Relaxed structures from a DFT study of an N vacancy near the interface of SiO2 on GaN(1-100)

They can include metastable forms and reference structures, such as a clean host or a free molecule. Learned potentials proposed many of the starting structures, and made any amorphous part.

A periodic cell (Ga160H8N159O140Si70, charge -2, net moment 1 μB), relaxed in HSE06:
537
Lattice="12.7344 10.3688 0 -12.7344 10.3688 0 -0.7418 0.9081 25.2844" pbc="T T T"
N -1.857 4.695 0.424
N -1.833 15.074 0.427
Ga -1.856 2.72 0.607
N 4.494 4.987 0.587
Ga 1.379 8.057 0.613
N -1.877 9.886 0.649
N -11.27 10.032 0.608
N 1.458 10.043 0.602
Ga -1.814 13.098 0.611
N 4.572 15.19 0.637
Ga 1.4 18.42 0.615
Ga 1.35 2.804 0.696
N -5.024 4.593 0.702
N 1.357 4.758 0.681
Ga -1.813 7.939 0.663
Ga -4.996 8.008 0.701
Ga 7.73 7.987 0.702
N 10.849 9.881 0.651
Ga 1.415 13.162 0.694
N -5.039 14.971 0.728
N 1.399 15.114 0.678
Ga -1.813 18.291 0.664
Ga -8.17 8.068 0.825
Ga 4.555 8.058 0.801
N 4.617 10.02 0.834
Ga 4.595 13.233 0.81
N -5.008 9.933 0.931
N -8.093 9.998 0.897
N 7.697 9.97 0.906
Ga 7.723 13.047 0.945
Ga -8.152 13.375 1.118
Ga -5.052 13.02 1.24
Ga -0.21 0.238 1.502
Ga -0.27 5.426 1.484
Ga -0.222 10.615 1.502
Ga -0.256 15.786 1.477
N -0.277 2.183 1.588
Ga -3.403 5.353 1.555
Ga 6.123 5.407 1.646
Ga 2.938 5.505 1.593
N -3.389 7.291 1.638
N -0.195 7.38 1.594
N -0.19 12.559 1.584
Ga -3.426 15.708 1.557
Ga 2.968 15.845 1.603
N -3.393 17.669 1.639
N -0.185 17.741 1.586
Ga -6.566 5.409 1.661
N -6.57 7.336 1.695
N 6.153 7.382 1.687
N 2.905 7.451 1.663
Ga -3.382 10.58 1.748
Ga 2.983 10.645 1.696
Ga 9.343 10.563 1.727
Ga -9.738 10.657 1.719
N 9.383 12.509 1.735
N -9.899 12.573 1.708
N 2.989 12.595 1.691
N 2.921 17.779 1.68
Ga 6.147 10.615 1.841
N -3.216 12.499 1.769
N 6.111 12.559 1.839
Ga -6.517 10.716 1.943
Ga -6.704 13.178 3.136
Ga -0.227 2.814 3.422
N -3.388 4.753 3.425
N -0.241 4.781 3.359
N 2.952 4.816 3.437
Ga -0.21 8.007 3.429
N -0.209 9.97 3.381
Ga -0.231 13.184 3.421
N -3.379 15.135 3.434
N -0.227 15.15 3.357
N 2.969 15.163 3.441
Ga -0.201 18.369 3.424
N -0.206 20.333 3.381
Ga -3.367 2.803 3.527
Ga 2.972 2.842 3.498
Ga -9.79 8.015 3.508
Ga -6.57 7.959 3.535
Ga -3.389 7.962 3.473
Ga 2.938 8.022 3.5
Ga 6.159 7.971 3.524
Ga 9.348 7.954 3.472
N -3.378 9.905 3.547
N 9.352 9.919 3.531
N -9.774 9.958 3.522
N 2.961 9.983 3.506
Ga -3.388 13.167 3.548
Ga 2.965 13.21 3.508
N 6.152 15.147 3.503
N -6.576 15.216 3.5
N 6.148 9.936 3.618
Ga 6.148 13.201 3.612
N -6.571 9.856 3.681
Ga 1.349 5.423 4.339
Ga -1.794 15.776 4.346
Ga 1.35 15.788 4.341
N -1.781 2.169 4.422
N 1.34 2.202 4.398
Ga -4.964 5.397 4.397
Ga -1.794 5.41 4.35
Ga 4.558 5.419 4.379
N -4.96 7.326 4.434
N -8.203 7.352 4.434
N -1.778 7.357 4.397
N 1.349 7.379 4.415
N 4.528 7.386 4.426
N 7.769 7.362 4.432
Ga -11.375 10.618 4.372
Ga -8.173 10.609 4.442
Ga -1.78 10.593 4.386
Ga 1.347 10.614 4.373
Ga 10.965 10.581 4.38
N -8.184 12.544 4.418
N -4.979 12.542 4.441
N -1.758 12.545 4.436
N 1.358 12.569 4.389
Ga -4.981 15.761 4.382
Ga 4.543 15.789 4.405
N -1.772 17.731 4.394
N 1.353 17.736 4.418
Ga -4.975 10.614 4.456
Ga 4.54 10.602 4.458
Ga 7.769 10.577 4.455
N 7.771 12.539 4.458
N 4.536 12.558 4.466
Ga -1.793 2.82 6.238
Ga 1.367 2.829 6.217
N -4.974 4.766 6.244
N -1.801 4.776 6.208
N 1.358 4.789 6.199
N 4.556 4.788 6.236
Ga -1.783 8.004 6.232
Ga 1.368 8.01 6.246
N -11.369 9.967 6.221
N -1.782 9.955 6.235
N 1.366 9.968 6.219
N 10.951 9.954 6.229
Ga -8.152 13.195 6.21
Ga -4.988 13.186 6.222
Ga -1.799 13.192 6.243
Ga 1.359 13.197 6.22
N -4.97 15.149 6.244
N 4.558 15.148 6.25
N -1.793 15.151 6.21
N 1.365 15.153 6.2
Ga -1.778 18.367 6.231
Ga 1.372 18.382 6.247
Ga -8.186 8.013 6.258
Ga -4.976 8.006 6.251
Ga 4.543 8.005 6.258
Ga 7.759 7.995 6.254
N -4.969 9.947 6.294
N -8.19 9.955 6.282
N 4.543 9.96 6.281
N 7.759 9.952 6.285
Ga 4.551 13.197 6.276
Ga 7.766 13.184 6.275
Ga -0.218 5.421 7.144
Ga 2.956 5.42 7.125
Ga -9.78 10.611 7.149
Ga -6.583 10.601 7.149
N -9.771 12.564 7.133
Ga -6.572 15.783 7.135
Ga -3.382 15.778 7.147
Ga -0.217 15.79 7.146
Ga 2.951 15.795 7.136
Ga 6.164 15.787 7.149
N -0.216 2.186 7.164
Ga -3.38 5.414 7.152
N -6.587 7.365 7.169
N -3.369 7.362 7.162
N -0.201 7.373 7.207
N 2.949 7.378 7.204
N 6.145 7.371 7.169
Ga -3.376 10.608 7.153
Ga -0.209 10.601 7.157
Ga 2.945 10.601 7.16
Ga 6.149 10.595 7.16
Ga 9.364 10.594 7.155
N -6.574 12.556 7.166
N -3.383 12.561 7.189
N -0.213 12.556 7.168
N 2.948 12.556 7.154
N 6.161 12.552 7.172
N 9.357 12.551 7.19
N -3.366 17.735 7.162
N -0.197 17.742 7.209
N 2.952 17.745 7.204
Ga -0.204 20.969 7.154
Ga -9.767 13.201 8.947
Ga -0.222 2.832 8.978
N -3.381 4.778 9.002
N -0.222 4.79 8.995
N 2.953 4.792 8.97
Ga -6.591 8.013 8.995
Ga -3.365 8.015 8.98
Ga 2.955 8.018 9.05
Ga 6.142 8.007 8.997
N -9.78 9.968 8.99
N -6.59 9.96 8.985
N -3.379 9.968 8.995
N -0.205 9.961 8.996
N 2.954 9.964 8.995
N 6.144 9.959 8.989
N 9.354 9.966 8.994
Ga -6.57 13.205 8.974
Ga -3.395 13.199 9.011
Ga -0.225 13.201 8.982
Ga 2.958 13.2 8.967
Ga 6.165 13.203 8.991
Ga 9.344 13.197 9.019
N -6.566 15.16 8.991
N -3.379 15.151 9.003
N -0.219 15.159 8.998
N 2.954 15.158 8.976
N 6.17 15.155 8.997
Ga -3.363 18.377 8.982
Ga 2.957 18.392 9.048
N -0.206 20.33 8.994
Ga -0.182 8.012 9.051
Ga -0.18 18.381 9.052
N -1.8 2.197 9.944
N 1.374 2.177 9.857
Ga -4.966 5.403 9.931
Ga -1.805 5.41 9.947
Ga 1.372 5.45 9.901
Ga 4.558 5.435 9.864
N -4.971 7.355 9.86
N 7.764 7.356 9.86
Ga -11.354 10.58 9.927
Ga -8.183 10.592 9.896
Ga -4.998 10.622 9.864
Ga -1.79 10.608 9.905
Ga 1.378 10.577 9.933
Ga 4.549 10.588 9.903
Ga 7.738 10.618 9.869
Ga 10.947 10.605 9.905
N 1.369 12.544 9.867
N 4.565 12.549 9.869
N -8.168 12.552 9.863
N -4.996 12.578 9.95
N -1.801 12.568 9.945
Ga -4.968 15.77 9.925
Ga -1.805 15.778 9.947
Ga 1.371 15.821 9.905
Ga 4.557 15.806 9.87
N -8.185 7.386 9.979
N -1.783 7.364 9.952
N 4.548 7.387 9.979
N 7.74 12.575 9.954
N -1.78 17.733 9.954
N 1.399 7.396 10.08
N 1.402 17.766 10.081
Ga 1.38 2.87 11.629
Ga -4.963 8.034 11.637
Ga 7.772 8.033 11.638
Ga 1.376 13.239 11.637
N 1.362 4.833 11.716
N 4.561 4.802 11.674
N -8.203 9.957 11.722
N -5.014 9.978 11.669
N -1.786 9.953 11.725
N 4.531 9.957 11.727
N 7.721 9.978 11.672
N 10.949 9.953 11.725
Ga -8.181 13.214 11.653
Ga 4.553 13.213 11.662
N 1.362 15.202 11.72
N 4.561 15.17 11.678
Ga -1.792 2.847 11.774
N -4.946 4.774 11.798
N -1.829 4.795 11.805
Ga -8.159 8.024 11.835
Ga -1.779 8.006 11.766
Ga 4.575 8.021 11.836
N -11.349 9.932 11.756
N 1.385 9.931 11.76
Ga -5.02 13.201 11.8
Ga -1.795 13.216 11.774
Ga 7.715 13.2 11.808
N -4.947 15.144 11.794
N -1.828 15.165 11.808
Ga -1.776 18.374 11.769
Ga 1.409 8.01 12.004
Ga 1.41 18.381 12.005
N -9.783 12.597 12.515
N 2.95 12.596 12.52
N -0.161 2.147 12.611
Ga 2.986 5.408 12.648
N -6.485 7.332 12.606
N 6.251 7.332 12.605
N -3.416 7.423 12.645
Ga -3.412 10.582 12.583
Ga 9.325 10.58 12.585
N -3.398 12.515 12.637
N -0.163 12.516 12.617
N 9.339 12.514 12.639
Ga -6.588 15.743 12.641
Ga 6.147 15.744 12.645
N -3.414 17.793 12.646
Ga -0.213 5.368 12.743
Ga -6.601 10.544 12.653
Ga -0.203 10.545 12.688
Ga 6.134 10.543 12.658
Ga -9.773 10.615 12.707
Ga 2.96 10.613 12.712
N -6.644 12.508 12.714
N 6.092 12.507 12.723
Ga -0.214 15.739 12.747
Ga 2.985 15.778 12.651
Ga -0.201 20.915 12.685
Ga -3.392 5.442 12.806
Ga -3.395 15.811 12.805
N -0.244 7.323 12.904
N -0.241 17.694 12.909
N 3.104 7.367 13.1
N 3.103 17.737 13.102
H -3.374 12.784 13.62
H 9.366 12.784 13.621
Si 0.044 2.763 14.237
O -0.181 4.341 14.247
O 2.889 4.445 14.15
Si -6.362 7.968 14.246
Si 6.374 7.964 14.246
Si -3.519 8.183 14.246
O -6.64 9.536 14.178
O 6.098 9.534 14.182
O -3.575 9.776 14.181
O 9.162 9.775 14.184
H -9.85 10.286 14.191
H 2.882 10.287 14.196
Si 0.042 13.134 14.242
Si -9.836 13.229 14.154
Si 2.896 13.23 14.158
O -6.749 14.774 14.171
O 2.889 14.814 14.153
O 5.986 14.775 14.176
Si -3.517 18.551 14.247
O -0.229 9.614 14.264
Si -6.977 13.204 14.314
Si 5.756 13.207 14.323
O -0.181 14.713 14.251
O -0.23 19.988 14.264
Si -0.588 8.077 14.505
Si -0.587 18.452 14.509
O -3.271 5.053 14.591
O -3.286 15.433 14.592
O 1.513 2.302 14.777
O -8.458 12.72 14.812
O 1.51 12.673 14.783
O 4.274 12.722 14.817
O -7.523 7.083 14.942
O 5.214 7.077 14.939
Si 3.638 7.482 14.873
O -4.907 7.607 14.884
O 7.83 7.606 14.885
O -2.132 7.761 14.932
Si 3.634 17.853 14.875
O -2.13 18.129 14.934
O -1.077 1.936 15.054
O -1.078 12.31 15.061
O -6.056 12.529 15.421
O 6.668 12.534 15.439
O -9.05 8.916 15.677
O 3.699 8.917 15.67
O 2.85 6.456 15.834
O 0.154 7.387 15.752
O 2.847 16.823 15.835
O 0.157 17.774 15.765
Si -3.373 4.728 16.159
Si -3.395 15.107 16.159
O -4.834 4.155 16.507
O -4.854 14.529 16.505
Si -1.366 2.312 16.592
O -2.35 3.557 16.59
Si -1.377 12.697 16.595
O -2.372 13.932 16.584
Si -5.482 13.095 16.815
Si 7.263 13.096 16.824
O -4.5 11.886 17.163
O 8.238 11.879 17.159
O 0.033 2.731 17.265
O -3.121 5.884 17.257
Si -8.843 9.163 17.281
Si 3.902 9.169 17.274
O 0.012 13.14 17.273
O -3.145 16.259 17.262
Si 0.097 7.596 17.369
O -1.968 11.434 17.401
O 10.768 11.422 17.4
Si 0.09 17.962 17.384
Si 2.786 6.424 17.464
Si 2.78 16.788 17.464
O 0.404 9.171 17.566
O -9.948 10.289 17.647
O 2.798 10.303 17.623
O 0.393 19.532 17.613
O 1.246 6.598 17.922
O 3.63 7.716 17.947
O 1.242 16.959 17.926
O -9.111 7.71 17.957
O -7.456 9.63 17.995
O 5.284 9.633 18.003
O -6.48 13.35 18.037
O 3.414 5.105 18.143
O 6.284 13.362 18.062
O 3.412 15.47 18.141
O -1.249 7.299 18.186
Si -3.374 11.478 18.2
Si 9.362 11.47 18.199
O -1.258 17.65 18.191
Si -11.291 9.993 18.5
Si 1.445 10.004 18.46
Si -2.615 6.559 18.629
Si -2.628 16.92 18.637
Si 0.437 2.518 18.812
O 9.033 10.046 18.798
O -3.699 10.051 18.794
Si 0.429 12.895 18.811
O 0.812 11.353 19.027
O 1.645 3.483 19.118
O -3.792 7.541 19.124
O -11.912 11.35 19.064
O 1.65 13.842 19.121
O -3.792 17.91 19.148
Si 3.1 4.053 19.345
O -3.307 12.629 19.334
O 9.424 12.623 19.331
Si 3.101 14.421 19.345
O -8.592 13.203 19.395
O 4.157 13.215 19.404
Si -7.006 12.956 19.504
Si 5.741 12.958 19.519
Si -7.102 9.873 19.587
Si 5.63 9.874 19.598
O 1.848 9.038 19.66
O 1.855 19.395 19.699
O -0.78 2.955 19.754
Si -4.176 8.928 19.832
Si 8.563 8.932 19.85
O -6.688 11.413 19.799
O 6.047 11.415 19.813
O -0.774 13.313 19.779
O -2.303 5.634 19.942
O -2.316 15.985 19.942
O -5.79 9.01 20.027
O 6.947 9.019 20.048
Si -2.128 2.412 20.431
Si -2.133 12.777 20.443
O -8.41 9.6 20.516
O 4.309 9.614 20.516
O -6.337 13.809 20.702
O 6.407 13.801 20.733
O 3.119 4.726 20.798
O 3.354 7.274 20.848
Si 2.921 8.805 20.825
O 3.11 15.098 20.797
Si -9.795 8.809 20.858
O 3.354 17.642 20.932
O -1.843 11.292 20.966
O 10.911 11.301 20.958
O -4.567 5.341 21.158
O 5.479 5.824 21.233
O -3.313 9.116 21.2
O 9.444 9.132 21.208
O -4.575 15.703 21.172
O 5.479 16.186 21.232
Si -2.966 5.101 21.334
Si -2.976 15.464 21.343
O -2.634 3.52 21.479
Si 3.881 5.933 21.52
O -2.64 13.883 21.49
Si 3.884 16.278 21.543
Si -6.049 15.153 21.555
Si 6.698 15.163 21.552
O -0.687 9.003 21.787
Si -2.031 9.926 21.806
O -0.647 19.392 21.783
Si -1.998 20.304 21.802
O 2.047 9.154 22.123
O -10.64 9.185 22.167
O -2.386 5.774 22.716
O -2.377 16.148 22.712
Si 0.579 9.302 22.796
Si 0.609 19.684 22.81
O 3.432 5.9 23.073
O -12.36 10.896 23.129
O 0.31 10.886 23.122
O 3.474 16.172 23.111
O -6.05 14.966 23.161
O 6.711 15.036 23.168
O -2.252 10.426 23.312
O 10.547 10.453 23.31
O 8.211 11.023 23.831
O -4.54 11.162 23.847
O 2.628 11.264 23.848
O -4.467 6.587 23.944
O 5.426 11.069 23.894
O -10.065 11.452 23.914
O -4.482 16.869 23.942
O -7.303 11.208 23.954
Si -2.864 6.459 24.121
O 5.631 6.747 24.1
O -7.11 6.791 24.125
Si -2.881 16.816 24.12
O 0.559 8.444 24.154
O 0.555 18.807 24.155
Si -5.835 5.84 24.263
Si 4.028 6.7 24.346
Si -2.992 11.43 24.306
Si 9.737 11.399 24.301
Si -11.632 11.707 24.294
Si 1.098 11.665 24.271
Si -5.859 16.125 24.285
O -2.684 2.598 24.374
O 0.673 2.872 24.368
O -2.302 7.916 24.384
O 3.578 8.229 24.443
O -2.571 12.972 24.373
O 0.809 13.229 24.369
Si 4.037 16.984 24.386
O -2.357 18.295 24.367
O -9.248 8.092 24.544
H -5.69 8.685 24.474
H 7.052 8.693 24.472
Si 4.03 11.665 24.511
O 4.079 13.26 24.547
Si 6.861 11.521 24.554
Si -5.87 11.617 24.643
Si -8.673 11.78 24.655
O 6.954 13.094 24.664
O -5.765 13.176 24.882
O -8.567 13.352 24.868
H 0.653 5.997 24.999
H 0.688 16.362 24.999
